Relaxed point defects in Na2Pb5Cl12 (C2/m)

Each is one defect in a periodic cell, named by the atoms that it adds and removes. Nearby atoms may have rearranged, and its site needn't be the most stable one. Unless it was free, the lattice is the bulk crystal's, which may come from another functional.

One Cl vacancy (Cl35Na6Pb15, charge +1), loosely relaxed in r2SCAN+rVV10:
56
Lattice="-5.2643 3.7432 -8.9062 2.7527 -7.4865 -8.8935 -8.017 -11.2297 -0.0127" pbc="T T T"
Pb -5.874 -7.549 -16.468
Cl -2.907 -3.645 -15.986
Pb -8.556 -11.158 -14.493
Cl -6.313 -13.161 -14.181
Cl -6.09 -5.7 -14.038
Cl -6.252 -9.332 -13.821
Pb -3.934 -3.784 -13.396
Pb -3.985 -11.253 -13.317
Cl -9.718 -9.341 -12.68
Cl -1.712 -5.651 -12.741
Cl -9.816 -13.1 -12.615
Pb -7.454 -14.954 -12.014
Pb -7.398 -7.413 -11.905
Cl -4.79 -14.926 -10.925
Cl -4.743 0.093 -10.87
Cl -4.799 -7.491 -10.777
Cl -4.772 -3.763 -10.771
Cl -3.932 -11.352 -10.499
Cl -11.75 -7.234 -10.388
Pb -1.983 -7.478 -10.347
Pb -9.955 -11.29 -10.23
Cl -7.869 -1.729 -9.885
Cl 0.252 -9.403 -9.773
Cl -7.738 -9.343 -9.768
Cl 0.215 -5.53 -9.771
Cl -7.734 -13.158 -9.735
Cl -8.137 -5.725 -9.564
Na -5.256 -16.836 -8.976
Na -5.336 -1.917 -8.969
Na -5.171 2.088 -9.002
Na -5.196 -9.555 -8.941
Na -5.429 -5.486 -8.875
Na -5.147 -13.047 -8.848
Cl -2.669 -9.23 -8.066
Cl -2.788 -5.666 -8.139
Cl -2.795 -1.848 -8.074
Cl -2.592 -13.692 -8.017
Cl -10.712 -9.578 -7.996
Pb -8.518 -7.684 -7.463
Pb -0.593 -3.744 -7.511
Cl -6.135 -3.64 -7.081
Cl -5.87 0.076 -7.075
Cl -5.791 -15 -6.992
Cl -5.89 -11.254 -6.986
Cl -5.801 -7.53 -7.03
Pb -3.074 -7.464 -5.92
Pb -3.26 -0.067 -5.819
Cl -0.821 -5.575 -5.126
Cl -0.854 -1.842 -5.089
Cl -8.895 -9.376 -4.993
Pb -6.648 -11.18 -4.338
Cl -4.401 -9.301 -4.012
Cl -4.45 -5.597 -4.038
Cl -4.559 -1.899 -3.885
Pb -2.086 -3.673 -3.133
Pb -4.711 -7.358 -1.756

One Cl vacancy (Cl35Na6Pb15, charge -1), relaxed in r2SCAN+rVV10:
56
Lattice="-5.2643 3.7432 -8.9062 2.7527 -7.4865 -8.8935 -8.017 -11.2297 -0.0127" pbc="T T T"
Pb -5.79 -7.443 -16.366
Cl -9.74 -14.731 -15.764
Pb -8.352 -11.464 -15.129
Cl -5.967 -5.649 -14.063
Cl -6.195 -13.25 -13.951
Cl -6.058 -9.388 -14.045
Pb -3.811 -3.726 -13.394
Cl -9.73 -9.433 -12.881
Cl -9.76 -13.101 -12.712
Cl -1.808 -5.667 -12.628
Pb -7.379 -7.607 -12.122
Pb -7.451 -15.062 -11.977
Cl -4.631 -3.703 -10.858
Cl -4.819 -14.97 -10.789
Cl -4.791 -7.458 -10.797
Cl -4.73 0.168 -10.81
Cl -4.504 -11.204 -10.685
Pb -9.858 -11.207 -10.482
Pb -1.983 -7.563 -10.306
Cl -11.41 -7.199 -10.211
Cl -7.732 -9.409 -10.057
Cl -7.912 -5.76 -9.929
Cl -7.906 -1.685 -9.814
Cl -7.932 -13.244 -9.67
Cl 0.245 -5.646 -9.69
Cl 0.429 -9.278 -9.648
Na -5.346 -1.864 -8.977
Na -5.25 -16.904 -8.932
Na -5.381 -12.974 -8.923
Na -5.427 -5.513 -8.892
Na -5.368 -9.39 -8.834
Na -4.922 2.045 -8.809
Cl -2.743 -9.328 -8.102
Cl -2.806 -5.692 -8.149
Cl -2.86 -13.02 -7.98
Cl -10.414 -9.879 -7.987
Pb -9.711 -6.72 -7.89
Cl -2.937 -2.052 -7.87
Pb -0.694 -3.774 -7.45
Cl -6.467 -3.643 -7.298
Cl -5.804 -15.027 -7.078
Cl -6.211 -11.236 -7.035
Cl -5.796 -7.435 -6.962
Cl -5.759 0.149 -7.007
Pb -3.32 -7.476 -5.884
Pb -3.121 -0.125 -5.751
Cl -0.808 -1.932 -5.103
Cl -0.769 -5.557 -5.03
Cl -9.021 -9.616 -4.612
Pb -6.709 -3.877 -4.508
Pb -6.547 -11.261 -4.385
Cl -4.395 -9.444 -4.127
Cl -4.307 -5.481 -4.098
Cl -4.528 -1.931 -3.757
Pb -2.121 -3.727 -3.081
Pb -4.846 -7.625 -0.933

One Na vacancy (Cl36Na5Pb15, charge -1), loosely relaxed in r2SCAN+rVV10:
56
Lattice="-5.2643 3.7432 -8.9062 2.7527 -7.4865 -8.8935 -8.017 -11.2297 -0.0127" pbc="T T T"
Cl -8.289 -13.35 -16.562
Pb -5.863 -7.642 -16.47
Pb -8.351 -11.244 -14.685
Cl -6.018 -13.188 -14.011
Cl -6.013 -9.307 -13.916
Cl -6.131 -5.651 -13.89
Pb -3.946 -3.853 -13.246
Cl -9.821 -13.086 -12.762
Cl -9.597 -9.398 -12.709
Cl -1.757 -5.705 -12.748
Pb -7.435 -14.98 -12.044
Pb -7.343 -7.548 -11.98
Cl -4.857 -14.716 -11.025
Cl -4.77 -7.327 -10.785
Cl -4.698 0.36 -10.828
Cl -4.531 -3.547 -10.656
Cl -4.38 -11.074 -10.638
Pb -1.911 -7.56 -10.368
Pb -9.929 -11.363 -10.273
Cl 0.46 -5.798 -10.159
Cl -7.837 -13.383 -9.773
Cl 0.251 -9.386 -9.751
Cl -7.782 -9.336 -9.761
Cl -7.811 -1.709 -9.784
Cl -7.894 -5.815 -9.662
Na -5.237 -12.944 -8.94
Na -5.235 -9.286 -8.904
Na -5.28 -1.629 -8.923
Na -5.273 2.509 -8.891
Na -5.287 -5.363 -8.847
Cl -2.671 -13.414 -8.068
Cl -10.783 -9.42 -8.056
Cl -2.642 -5.778 -8.124
Cl -2.746 -1.747 -8.064
Cl -2.702 -9.325 -8.02
Pb -0.005 -4.618 -7.568
Pb -8.608 -7.593 -7.418
Cl -6.149 -11.092 -7.199
Cl 1.363 -6.986 -7.199
Cl -6.054 -3.477 -7.148
Cl -5.746 -7.363 -6.982
Cl -5.84 0.36 -7.036
Cl -5.688 -14.622 -6.742
Pb -3.17 -0.057 -5.894
Pb -3.146 -7.5 -5.802
Cl -0.952 -1.903 -5.079
Cl -8.801 -9.45 -5.036
Cl -0.804 -5.628 -4.862
Pb -6.652 -11.505 -4.613
Pb -6.574 -3.867 -4.452
Cl -4.433 -9.459 -4.071
Cl -4.338 -5.613 -3.951
Cl -4.485 -1.859 -3.884
Pb -2.125 -3.729 -3.061
Cl -6.662 -10.813 -1.747
Pb -5.28 -8.464 -1.358

One Pb vacancy (Cl36Na6Pb14, charge -2), relaxed in r2SCAN+rVV10:
56
Lattice="-5.2643 3.7432 -8.9062 2.7527 -7.4865 -8.8935 -8.017 -11.2297 -0.0127" pbc="T T T"
Pb -5.845 -7.458 -16.369
Cl -3.385 -3.745 -16.066
Pb -8.382 -11.269 -14.756
Cl -6.059 -9.288 -14.002
Cl -6.018 -5.698 -13.982
Cl -6.202 -12.924 -13.649
Pb -3.918 -11.226 -13.317
Pb -3.895 -3.742 -13.338
Cl -9.743 -13.106 -12.86
Cl -9.781 -9.416 -12.814
Cl -1.768 -5.685 -12.76
Pb -7.376 -14.975 -12.044
Pb -7.434 -7.485 -11.997
Cl -4.782 -14.967 -10.843
Cl -4.781 -7.489 -10.794
Cl -4.78 -0.006 -10.835
Cl -4.244 -11.151 -10.572
Cl -4.311 -3.783 -10.609
Pb -9.901 -11.158 -10.293
Pb -1.963 -7.499 -10.333
Cl -7.708 -9.438 -10.053
Cl -7.708 -5.511 -10.076
Cl -7.83 -13.22 -9.778
Cl 0.249 -9.417 -9.776
Cl 0.218 -5.554 -9.774
Cl -7.808 -1.763 -9.786
Na -5.259 -12.997 -8.96
Na -5.199 -16.924 -8.901
Na -5.257 -1.964 -8.932
Na -5.185 1.936 -8.878
Na -5.35 -9.396 -8.813
Na -5.347 -5.558 -8.834
Cl -10.63 -9.559 -8.075
Cl -10.639 -5.432 -8.068
Cl -2.73 -13.14 -8.017
Cl -2.718 -9.253 -8.031
Cl -2.729 -5.712 -8.026
Cl -2.735 -1.857 -8.004
Pb -0.579 -3.776 -7.511
Cl -6.169 -11.285 -7.165
Cl -6.151 -3.692 -7.147
Cl -5.787 -14.969 -7.044
Cl -5.796 -0.008 -7.016
Cl -5.73 -7.468 -6.91
Pb -3.11 0.026 -5.871
Pb -3.281 -7.488 -5.827
Cl -0.839 -1.943 -5.073
Cl -0.774 -5.534 -5.041
Cl -8.982 -9.514 -4.811
Pb -6.678 -11.233 -4.454
Cl -4.528 -9.351 -3.911
Cl -4.412 -5.588 -3.893
Cl -4.432 -1.815 -3.826
Pb -2.114 -3.744 -3.092
Cl -7.059 -11.249 -1.714
Pb -4.653 -7.548 -1.348

One interstitial Cl atom (Cl37Na6Pb15, charge +1), loosely relaxed in r2SCAN+rVV10:
58
Lattice="-5.2643 3.7432 -8.9062 2.7527 -7.4865 -8.8935 -8.017 -11.2297 -0.0127" pbc="T T T"
Pb -5.894 -7.507 -16.558
Cl -3.545 -3.608 -16.105
Pb -8.298 -11.046 -14.852
Cl -6.42 -5.842 -14.121
Cl -6.008 -13.14 -13.999
Cl -6.032 -9.322 -14.034
Pb -4.082 -4.381 -13.702
Cl -9.246 -12.978 -12.845
Cl -9.672 -9.413 -12.757
Cl -1.521 -5.619 -12.753
Pb -7.182 -15.034 -11.987
Pb -7.416 -7.612 -11.964
Cl -2.989 -2.641 -11.541
Cl -4.696 -7.333 -10.916
Cl -4.636 -14.92 -10.835
Cl -4.596 -11.149 -10.765
Cl -4.83 -3.536 -10.68
Cl -4.747 0.126 -10.712
Pb -1.88 -7.513 -10.362
Pb -9.933 -11.128 -10.149
Cl 0.255 -9.461 -9.857
Cl -7.714 -5.716 -9.838
Cl 0.301 -5.542 -9.771
Cl -7.757 -1.781 -9.831
Cl -7.844 -13.26 -9.695
Cl -7.801 -9.258 -9.7
Na -5.286 -12.951 -8.956
Na -5.157 -16.842 -8.926
Na -5.252 -9.38 -8.936
Na -5.276 2.075 -8.892
Na -5.223 -5.551 -8.84
Na -5.321 -1.685 -8.683
Cl -2.732 -13.123 -8.172
Cl -2.704 -9.231 -8.182
Cl -2.683 -5.668 -8.103
Cl -10.647 -5.433 -8.068
Cl -10.765 -9.436 -7.979
Cl -2.746 -1.795 -8.026
Pb -8.584 -7.43 -7.46
Pb -0.48 -3.78 -7.516
Cl -6.176 -3.685 -7.247
Cl -6.017 -11.181 -7.132
Cl -5.71 -14.928 -7.01
Cl -5.799 -7.457 -7.004
Cl -5.843 0.241 -6.802
Pb -3.198 -7.445 -5.879
Pb -3.102 -0.027 -5.751
Cl -8.773 -9.36 -5.086
Cl -0.774 -1.945 -5.077
Cl -0.735 -5.859 -4.977
Pb -6.594 -11.281 -4.453
Pb -6.614 -3.76 -4.504
Cl -4.421 -9.349 -3.876
Cl -4.392 -5.648 -3.897
Cl -4.396 -1.87 -3.872
Pb -2.013 -3.797 -3.145
Cl -6.96 -11.168 -1.696
Pb -4.579 -7.549 -1.526

One interstitial Cl atom (Cl37Na6Pb15, charge -1), loosely relaxed in r2SCAN+rVV10:
58
Lattice="-5.2643 3.7432 -8.9062 2.7527 -7.4865 -8.8935 -8.017 -11.2297 -0.0127" pbc="T T T"
Pb -5.828 -7.516 -16.424
Cl -3.438 -3.804 -16.072
Pb -8.492 -11.231 -14.731
Cl -6.069 -5.646 -13.951
Cl -6.02 -13.132 -13.914
Cl -6.017 -9.346 -13.923
Pb -3.826 -3.841 -13.354
Cl -9.728 -13.085 -12.801
Cl -9.663 -9.306 -12.843
Cl -1.594 -5.692 -12.804
Cl -1.805 -9.222 -12.572
Pb -7.28 -7.512 -11.994
Pb -7.331 -14.954 -11.945
Cl -4.722 -15.002 -10.779
Cl -4.524 -11.233 -10.764
Cl -4.719 -7.452 -10.774
Cl -4.725 -0.009 -10.831
Cl -4.38 -3.768 -10.634
Pb -9.938 -11.177 -10.435
Pb -1.825 -7.508 -10.31
Cl -7.796 -13.146 -9.885
Cl -7.792 -9.228 -9.763
Cl -7.805 -5.774 -9.805
Cl 0.253 -5.52 -9.817
Cl -7.84 -1.721 -9.828
Cl 0.226 -9.483 -9.736
Na -5.282 -16.942 -8.855
Na -5.31 -13.012 -8.91
Na -5.236 -9.443 -8.919
Na -5.297 -1.979 -8.926
Na -5.233 1.926 -8.936
Na -5.28 -5.481 -8.84
Cl -2.655 -1.612 -8.275
Cl -2.658 -5.862 -8.184
Cl -2.745 -13.174 -8.032
Cl -10.735 -9.444 -7.972
Cl -2.728 -9.316 -7.961
Cl -10.753 -5.585 -7.951
Pb -8.607 -7.49 -7.465
Cl -6.649 -3.716 -7.335
Pb -0.896 -3.739 -7.272
Cl -6.168 -11.202 -7.175
Cl -5.764 -14.968 -6.963
Cl -5.744 -0.054 -6.985
Cl -5.741 -7.445 -6.95
Cl -3.347 -3.707 -5.906
Pb -3.14 -7.429 -5.792
Pb -3.143 -0.1 -5.832
Cl -8.838 -9.34 -5.069
Cl -0.684 -5.641 -4.96
Cl -0.675 -1.814 -4.955
Pb -6.592 -3.764 -4.556
Pb -6.57 -11.113 -4.45
Cl -4.323 -9.299 -3.88
Cl -4.54 -5.803 -3.65
Pb -2.212 -3.724 -3.277
Cl -7.024 -11.218 -1.716
Pb -4.633 -7.499 -1.345

One interstitial Pb atom (Cl36Na6Pb16, charge +4), relaxed in r2SCAN+rVV10:
58
Lattice="-5.2643 3.7432 -8.9062 2.7527 -7.4865 -8.8935 -8.017 -11.2297 -0.0127" pbc="T T T"
Pb -5.798 -7.58 -16.418
Cl -3.436 -3.754 -15.81
Pb -8.474 -11.229 -14.722
Cl -6.148 -9.279 -13.968
Cl -6.019 -13.123 -13.861
Cl -5.761 -5.525 -13.816
Pb -3.893 -3.75 -13.354
Pb -3.856 -10.915 -13.333
Cl -10.041 -13.207 -12.906
Cl -2.018 -5.52 -12.894
Cl -9.638 -9.459 -12.753
Pb -7.6 -15.016 -12.005
Pb -7.314 -7.505 -11.998
Cl -4.365 -3.738 -10.905
Cl -4.75 -7.534 -10.796
Cl -4.777 -0.007 -10.828
Cl -4.875 -14.931 -10.696
Cl -3.985 -11.279 -10.581
Pb -9.995 -11.15 -10.298
Pb -1.959 -7.619 -10.193
Cl -7.869 -13.175 -9.92
Cl -7.757 -9.247 -9.865
Cl 0.16 -5.569 -9.86
Cl -7.786 -5.665 -9.797
Cl 0.243 -9.471 -9.722
Cl -7.833 -1.815 -9.736
Na -5.32 -16.929 -8.887
Na -5.328 -12.882 -8.883
Na -5.197 -9.575 -8.922
Na -5.204 -5.533 -8.926
Na -5.299 -1.944 -8.885
Na -5.227 1.95 -8.94
Cl -10.714 -9.434 -8.084
Cl -2.754 -1.778 -8.086
Cl -2.667 -5.683 -7.954
Cl -10.76 -5.58 -8.023
Cl -2.77 -13.231 -7.947
Cl -2.658 -9.296 -7.895
Pb -8.648 -7.507 -7.76
Pb -0.554 -3.635 -7.617
Cl -6.539 -11.177 -7.221
Cl -5.658 -7.526 -7.118
Cl -6.078 -3.786 -7.147
Cl -5.776 -14.931 -7.013
Cl -5.757 0.01 -7
Pb -3.167 -0.069 -5.885
Pb -2.936 -7.46 -5.813
Cl -0.929 -2.043 -5.097
Cl -8.827 -9.36 -4.96
Cl -0.504 -5.722 -4.912
Pb -6.678 -11.589 -4.478
Pb -6.645 -7.518 -4.461
Cl -4.495 -9.378 -3.974
Cl -4.481 -5.656 -3.941
Cl -4.351 -1.731 -3.816
Pb -2.109 -3.701 -3.026
Cl -7.149 -11.18 -1.764
Pb -4.636 -7.479 -1.162

One interstitial Pb atom (Cl36Na6Pb16, charge +2), relaxed in r2SCAN+rVV10:
58
Lattice="-5.2643 3.7432 -8.9062 2.7527 -7.4865 -8.8935 -8.017 -11.2297 -0.0127" pbc="T T T"
Pb -5.809 -7.426 -16.424
Cl -3.567 -3.786 -16.104
Pb -8.459 -11.23 -14.681
Cl -6.137 -9.269 -13.996
Cl -6.081 -5.638 -13.951
Cl -5.988 -13.14 -13.886
Pb -3.891 -10.931 -13.369
Pb -3.885 -3.749 -13.36
Cl -9.695 -13.103 -12.777
Cl -1.685 -5.634 -12.758
Cl -9.627 -9.479 -12.716
Pb -7.323 -7.511 -12.036
Pb -7.6 -14.989 -11.946
Cl -4.75 -7.494 -10.871
Cl -4.768 0.024 -10.855
Cl -4.285 -11.318 -10.655
Cl -4.784 -14.958 -10.645
Cl -4.204 -3.684 -10.616
Pb -9.98 -11.321 -10.291
Pb -1.915 -7.481 -10.324
Cl -7.826 -13.223 -9.758
Cl 0.222 -9.447 -9.811
Cl -7.792 -9.305 -9.831
Cl -7.811 -5.712 -9.817
Cl 0.207 -5.527 -9.774
Cl -7.808 -1.78 -9.754
Na -5.225 -9.501 -8.99
Na -5.239 -5.455 -8.981
Na -5.26 2.014 -8.963
Na -5.274 -1.984 -8.886
Na -5.289 -16.968 -8.821
Na -5.313 -12.932 -8.802
Cl -10.748 -9.47 -8.086
Cl -2.701 -9.257 -8.052
Cl -2.735 -13.182 -7.981
Cl -2.719 -5.724 -8.028
Cl -10.735 -5.547 -7.997
Cl -2.74 -1.806 -7.998
Pb -8.678 -7.557 -7.777
Pb -0.609 -3.78 -7.483
Cl -5.747 -7.474 -7.158
Cl -6.259 -3.79 -7.185
Cl -6.246 -11.108 -7.131
Cl -5.765 0.003 -6.997
Cl -5.778 -14.944 -6.918
Pb -2.926 -7.505 -5.867
Pb -3.19 -0.015 -5.834
Cl -0.919 -1.983 -5.066
Cl -8.782 -9.377 -5.002
Cl -0.834 -5.619 -5.038
Pb -6.639 -7.548 -4.458
Pb -6.64 -11.61 -4.44
Cl -4.502 -9.4 -3.958
Cl -4.529 -5.668 -3.899
Cl -4.379 -1.789 -3.857
Pb -2.094 -3.749 -3.081
Cl -7.016 -11.132 -1.75
Pb -4.605 -7.442 -1.139

Cl in place of one Na atom (Cl37Na5Pb15, charge +2), loosely relaxed in r2SCAN+rVV10:
57
Lattice="-5.2643 3.7432 -8.9062 2.7527 -7.4865 -8.8935 -8.017 -11.2297 -0.0127" pbc="T T T"
Pb -5.847 -7.667 -16.374
Cl -3.323 -3.495 -15.693
Pb -8.547 -11.264 -14.788
Cl -6.213 -13.113 -13.96
Cl -6.114 -9.348 -13.926
Cl -5.777 -5.476 -13.823
Pb -3.886 -11.269 -13.317
Pb -3.902 -3.727 -13.308
Cl -10.073 -13.144 -12.78
Cl -9.725 -9.366 -12.761
Cl -2.04 -5.491 -12.808
Pb -7.253 -15.005 -12.047
Pb -7.384 -7.519 -11.979
Cl -4.701 -14.749 -11.119
Cl -4.499 -3.691 -10.884
Cl -4.8 -7.442 -10.736
Cl -4.773 0.185 -10.702
Cl -4.137 -11.065 -10.566
Cl -11.64 -7.506 -10.579
Pb -9.997 -11.152 -10.269
Pb -2.062 -7.717 -10.153
Cl -7.877 -13.259 -9.863
Cl -7.846 -9.199 -9.806
Cl -7.819 -5.696 -9.758
Cl 0.215 -5.69 -9.808
Cl -7.831 -1.81 -9.749
Cl 0.188 -9.504 -9.647
Na -5.258 -13.001 -9.073
Na -5.298 -9.399 -8.853
Na -5.285 -1.827 -8.888
Na -5.265 -5.538 -8.823
Na -5.307 2.105 -8.714
Cl -2.665 -5.717 -8.054
Cl -2.759 -13.266 -8.031
Cl -10.746 -9.455 -7.975
Cl -10.852 -5.547 -8.042
Cl -2.743 -1.749 -8.031
Cl -2.743 -9.335 -7.838
Pb -8.67 -7.378 -7.483
Pb -0.484 -3.671 -7.501
Cl -6.389 -11.268 -7.32
Cl -6.051 -3.665 -7.157
Cl -5.804 -14.861 -7.069
Cl -5.785 -7.471 -6.9
Cl -5.81 0.07 -6.946
Pb -3.23 -7.416 -5.763
Pb -3.2 -0.06 -5.812
Cl -8.876 -9.385 -5.06
Cl -0.838 -1.938 -5.074
Cl -0.536 -5.654 -4.858
Pb -6.634 -11.251 -4.709
Cl -4.383 -9.374 -3.976
Cl -4.369 -5.589 -3.835
Cl -4.436 -1.859 -3.83
Pb -2.143 -3.718 -3.004
Pb -4.759 -7.582 -1.379
Cl -8.319 -10.441 -1.302

Cl in place of one Na atom (Cl37Na5Pb15, charge +1, atomic moments summing to 0.8 μB), loosely relaxed in r2SCAN+rVV10:
57
Lattice="-5.2643 3.7432 -8.9062 2.7527 -7.4865 -8.8935 -8.017 -11.2297 -0.0127" pbc="T T T"
Pb -5.894 -7.58 -16.34
Cl -3.319 -3.497 -15.78
Pb -8.545 -11.283 -14.748
Cl -6.192 -13.129 -13.974
Cl -6.108 -9.355 -13.927
Cl -5.986 -5.573 -13.909
Pb -3.897 -11.287 -13.313
Pb -3.895 -3.775 -13.294
Cl -9.731 -9.364 -12.789
Cl -9.871 -13.115 -12.728
Cl -1.831 -5.608 -12.719
Pb -7.299 -14.977 -12.034
Pb -7.395 -7.496 -12.018
Cl -4.686 -14.744 -11.097
Cl -4.791 -7.433 -10.788
Cl -4.485 -3.662 -10.74
Cl -4.769 0.171 -10.708
Cl -4.196 -11.093 -10.583
Cl -11.632 -7.515 -10.589
Pb -9.973 -11.231 -10.288
Pb -2.027 -7.663 -10.256
Cl -7.855 -13.287 -9.801
Cl -7.869 -9.215 -9.808
Cl -7.819 -5.699 -9.772
Cl 0.264 -5.67 -9.758
Cl 0.188 -9.485 -9.654
Cl -7.831 -1.792 -9.73
Na -5.26 -13.02 -9.043
Na -5.324 -9.379 -8.893
Na -5.261 -5.516 -8.858
Na -5.283 -1.82 -8.864
Na -5.313 2.112 -8.718
Cl -2.662 -5.73 -8.1
Cl -2.763 -13.243 -8.028
Cl -10.767 -9.465 -7.961
Cl -10.844 -5.521 -8.044
Cl -2.729 -1.751 -8.018
Cl -2.777 -9.302 -7.928
Pb -8.677 -7.403 -7.518
Pb -0.514 -3.708 -7.377
Cl -6.335 -11.245 -7.302
Cl -6.016 -3.676 -7.132
Cl -5.817 -14.845 -7
Cl -5.805 -7.456 -6.949
Cl -5.829 0.093 -6.928
Pb -3.19 -7.444 -5.795
Pb -3.205 -0.013 -5.785
Cl -8.866 -9.373 -5.06
Cl -0.824 -1.913 -5.042
Cl -0.724 -5.602 -4.949
Pb -6.611 -11.234 -4.703
Cl -4.404 -9.358 -3.982
Cl -4.445 -1.889 -3.854
Cl -4.385 -5.616 -3.835
Pb -2.134 -3.77 -3.024
Pb -4.76 -7.551 -1.357
Cl -8.325 -10.425 -1.31

Cl in place of one Pb atom (Cl37Na6Pb14, charge +1), loosely relaxed in r2SCAN+rVV10:
57
Lattice="-5.2643 3.7432 -8.9062 2.7527 -7.4865 -8.8935 -8.017 -11.2297 -0.0127" pbc="T T T"
Pb -5.938 -7.394 -16.341
Cl -2.736 -3.795 -15.857
Pb -8.316 -11.379 -14.765
Cl -6.151 -9.234 -13.957
Cl -5.965 -5.643 -14.023
Cl -6.146 -12.9 -13.474
Pb -3.897 -11.091 -13.294
Pb -3.719 -3.748 -13.228
Cl -10.069 -9.227 -13.142
Cl -9.661 -13.072 -12.743
Cl -1.686 -5.678 -12.616
Pb -7.469 -7.513 -12.094
Pb -7.314 -14.963 -11.946
Cl -7.599 -4.8 -11.018
Cl -4.799 -15.06 -10.755
Cl -4.978 -7.476 -10.813
Cl -4.807 -0.058 -10.732
Cl -4.047 -11.344 -10.502
Cl -7.753 -9.804 -10.524
Cl -3.868 -3.719 -10.44
Pb -2.03 -7.485 -10.204
Pb -10.007 -11.493 -10.102
Cl -7.821 -13.382 -9.655
Cl -7.823 -1.609 -9.696
Cl 0.228 -9.301 -9.642
Cl 0.218 -5.7 -9.61
Na -5.468 -9.567 -9.1
Na -5.545 -5.403 -9.121
Na -5.085 -17.013 -8.896
Na -5.265 -13.095 -8.847
Na -5.241 -2.03 -8.812
Na -5.155 1.859 -8.823
Cl -10.407 -5.403 -8.215
Cl -10.541 -9.611 -8.105
Cl -2.774 -13.126 -7.877
Cl -2.978 -9.24 -7.875
Cl -8.119 -6.794 -7.766
Cl -2.898 -5.821 -7.82
Cl -2.714 -1.951 -7.698
Pb -0.545 -3.98 -7.476
Cl -6.331 -7.63 -7.206
Cl -6.274 -3.816 -7.152
Cl -6.51 -11.277 -7.061
Cl -5.749 -15.101 -7.03
Cl -5.798 -0.057 -6.92
Pb -3.216 0.1 -5.835
Pb -2.861 -7.485 -5.568
Cl -0.798 -5.613 -4.921
Cl -0.53 -1.871 -4.875
Cl -8.65 -9.572 -4.797
Pb -6.713 -11.263 -4.533
Cl -4.97 -9.395 -4.273
Cl -4.412 -5.546 -3.968
Cl -4.366 -1.765 -3.75
Pb -2.13 -3.635 -2.974
Cl -6.99 -11.343 -2.02
Pb -4.695 -7.159 -1.431

Cl in place of one Pb atom (Cl37Na6Pb14, charge +3), loosely relaxed in r2SCAN+rVV10:
57
Lattice="-5.2643 3.7432 -8.9062 2.7527 -7.4865 -8.8935 -8.017 -11.2297 -0.0127" pbc="T T T"
Pb -5.768 -7.268 -16.514
Cl -3.432 -3.761 -16.08
Pb -8.381 -11.226 -14.756
Cl -6.111 -5.618 -14.005
Cl -5.621 -9.281 -13.871
Cl -5.83 -12.801 -13.563
Pb -3.872 -11.159 -13.292
Pb -3.767 -3.737 -13.312
Cl -10.09 -9.243 -13.001
Cl -9.568 -13.098 -12.839
Cl -1.657 -5.656 -12.739
Pb -7.42 -7.553 -12.088
Pb -7.298 -14.989 -11.892
Cl -4.061 -11.109 -10.782
Cl -4.823 0.017 -10.822
Cl -4.779 -14.942 -10.684
Cl -7.601 -9.995 -10.715
Cl -4.964 -7.461 -10.734
Cl -3.994 -3.694 -10.512
Cl -7.815 -5.412 -10.391
Pb -9.934 -11.492 -10.271
Pb -2.105 -7.371 -10.289
Cl 0.157 -9.302 -9.861
Cl -7.783 -1.726 -9.767
Cl 0.181 -5.563 -9.74
Cl -7.801 -13.326 -9.643
Na -5.479 -5.377 -9.056
Na -5.66 -9.347 -8.88
Na -5.192 -1.931 -8.894
Na -5.165 1.998 -8.936
Na -5.175 -16.919 -8.824
Na -5.24 -12.976 -8.823
Cl -10.494 -9.56 -8.137
Cl -2.961 -9.25 -8.004
Cl -10.564 -5.371 -7.986
Cl -2.7 -12.98 -7.892
Cl -2.901 -5.802 -7.932
Cl -2.684 -1.944 -7.788
Cl -8.206 -8.12 -7.627
Pb -0.539 -3.924 -7.451
Cl -6.459 -7.214 -7.052
Cl -5.693 0.063 -7.073
Cl -5.723 -14.969 -6.957
Cl -6.455 -11.224 -6.957
Cl -6.184 -3.694 -6.884
Pb -3.142 0.066 -5.897
Pb -2.967 -7.56 -5.754
Cl -0.907 -5.677 -4.955
Cl -0.539 -1.858 -4.86
Cl -8.694 -9.646 -4.576
Pb -6.691 -11.251 -4.425
Cl -4.907 -9.386 -4.219
Cl -4.766 -5.513 -4.091
Cl -4.691 -1.905 -4.035
Pb -2.061 -3.728 -3.042
Cl -6.852 -11.214 -1.902
Pb -4.729 -7.41 -1.208

Cl in place of one Pb atom (Cl37Na6Pb14, charge -1), relaxed in r2SCAN+rVV10:
57
Lattice="-5.2643 3.7432 -8.9062 2.7527 -7.4865 -8.8935 -8.017 -11.2297 -0.0127" pbc="T T T"
Pb -5.903 -7.391 -16.361
Cl -3.815 -3.779 -15.657
Pb -8.387 -11.185 -14.687
Cl -5.981 -13.175 -13.998
Cl -6.068 -9.334 -13.974
Cl -6.458 -5.774 -14.046
Cl -3.892 -3.745 -13.353
Cl -9.339 -12.948 -12.666
Cl -9.724 -9.378 -12.738
Cl -1.301 -5.753 -12.687
Pb -7.406 -7.527 -12.032
Pb -7.294 -14.977 -11.92
Cl -4.751 -7.508 -10.951
Cl -3.962 -3.706 -11.048
Cl -4.605 -11.307 -10.782
Cl -4.75 0.056 -10.835
Cl -4.727 -15.027 -10.648
Pb -9.899 -11.321 -10.352
Pb -1.884 -7.426 -10.38
Cl -7.765 -1.795 -9.851
Cl -7.807 -5.712 -9.837
Cl 0.241 -9.367 -9.71
Cl -7.848 -9.319 -9.74
Cl -7.769 -13.208 -9.638
Cl 0.259 -5.519 -9.623
Na -5.23 -5.489 -9.179
Na -5.292 -9.463 -9.007
Na -5.236 -1.96 -9.05
Na -5.244 -13.007 -8.81
Na -5.29 1.961 -8.766
Na -5.296 -16.975 -8.638
Cl -2.767 -9.25 -8.177
Cl -2.774 -5.711 -8.173
Cl -2.685 -13.136 -8.078
Cl -2.751 -1.867 -8.089
Cl -10.78 -9.432 -7.974
Cl -10.739 -5.521 -7.99
Pb -8.604 -7.505 -7.486
Pb -0.631 -3.803 -7.418
Cl -5.978 -3.781 -7.285
Cl -5.807 -7.435 -7.168
Cl -5.923 -11.158 -7.03
Cl -5.786 -0.056 -6.983
Cl -5.783 -14.957 -6.864
Pb -3.235 -7.487 -5.89
Pb -3.171 -0.032 -5.82
Cl -8.725 -9.283 -5.106
Cl -1.212 -5.474 -5.113
Cl -0.823 -1.863 -5.052
Pb -6.62 -3.754 -4.547
Pb -6.662 -11.218 -4.373
Cl -4.445 -1.878 -3.854
Cl -4.549 -9.288 -3.813
Cl -4.56 -5.689 -3.813
Pb -2.099 -3.711 -3.093
Cl -7.307 -11.192 -1.64
Pb -4.681 -7.47 -1.435
